Relaxed structures from a DFT study of the etch step HF(g) → F (on 1 Al) + H (on 1 O) (HF splitting its H-F bond, starting over Al and O) on amorphous Al2O3 with 7.2 F per nm²

They can include metastable forms, forms that only their symmetry keeps from distorting, and reference structures, such as a clean host or a free molecule. Many lattices were held, and may come from another functional. Learned potentials proposed many of the starting structures, and made any amorphous part.

A slab (36 Al, 9 F, 7 H and 53 O atoms), relaxed in r2SCAN+rVV10 with the first 52 atoms held:
105
Lattice="10.3634 0 0 -0.0736 10.699 0 0 0 25" pbc="T T F"
H 0.559 4.656 6
H 9.607 0.713 6.199
H 5.632 10.403 6.731
O 0.467 5.129 6.829
O 9.748 10.666 6.761
H 9.216 6.821 7.071
O 5.081 10.394 7.52
H 5.85 3.325 7.611
H 1.074 0.032 7.696
O 8.667 6.339 7.703
O 9.895 2.857 7.856
O 7.309 9.059 7.923
O 7.394 1.112 8.008
O 5.21 2.731 8.013
O 2.407 3.369 8.13
Al 9.449 4.684 8.081
Al 1.776 5.05 8.104
O 2.843 6.349 8.106
Al 8.641 10.293 8.097
O 1.708 0.529 8.281
Al 1.059 2.227 8.485
Al 5.694 1.061 8.626
O 7.882 4.029 8.639
O 9.609 8.793 8.656
Al 8.473 2.212 8.85
Al 5.698 9.097 8.78
Al 8.071 7.672 8.858
O 3.776 9.044 9.201
Al 3.864 3.176 9.336
O 0.419 4.942 9.326
O 9.387 0.712 9.424
Al 3.141 7.388 9.432
O 4.031 1.361 9.509
O 6.329 7.542 9.528
Al 2.936 10.63 9.5
O 5.972 10.427 9.972
Al 6.879 4.149 10.114
O 0.801 2.328 10.245
O 5.134 4.168 10.174
Al 10.305 8.272 10.16
O 1.593 7.613 10.329
O 9.011 7.104 10.36
O 7.605 2.534 10.503
O 2.728 4.054 10.619
Al 0.226 0.58 10.739
O 4.096 6.629 10.674
Al 0.954 4.024 10.781
O 1.936 10.629 10.955
O 7.274 5.504 11.122
Al 5.875 6.843 11.183
O 9.971 9.604 11.252
Al 4.009 4.947 11.604
Al 8.836 5.967 11.69
Al 5.944 10.088 11.672
O 9.99 4.689 11.777
Al 8.163 1.818 12.043
Al 2.01 7.316 12.042
O 9.857 1.29 12.235
O 6.354 8.361 12.163
O 2.484 5.705 12.489
O 7.163 0.424 12.559
O 5.223 5.698 12.635
O 4.557 10.601 12.636
F 1.158 3.272 12.681
O 0.379 7.55 12.739
Al 2.712 10.451 12.67
O 2.827 8.582 13.003
Al 10.099 9.285 12.967
O 8.203 3.193 13.136
O 2.633 1.46 13.322
O 5.577 2.461 13.427
Al 0.82 1.523 13.489
O 8.639 5.926 13.494
O 0.983 10.382 13.539
Al 9.783 4.088 13.561
Al 7.04 8.388 13.857
O 8.798 8.526 13.882
Al 5.93 0.713 13.962
Al 3.922 2.388 14.025
Al 2.288 5.204 14.169
Al 9.988 6.944 14.307
Al 6.992 3.152 14.444
O 3.526 4.023 14.358
O 0.562 5.329 14.443
Al 5.043 5.765 14.379
O 0.083 2.594 14.683
O 6.419 7.003 14.743
Al 2.785 8.124 14.727
O 6.222 9.749 14.7
O 3.429 6.495 14.864
F 4.475 1.106 15.129
O 6.204 4.614 15.06
Al 7.671 5.699 15.064
O 7.104 1.543 15.177
F 1.082 7.862 15.177
O 8.555 4.155 15.43
H 5.551 9.476 15.352
F 9.305 10.612 15.491
F 3.601 9.229 15.648
F 8.961 6.732 15.812
Al 9.844 3.244 16.183
Al 8.103 0.643 16.275
F 9.003 1.973 17.068
F 0.546 3.919 17.239
F 7.255 10.478 17.442
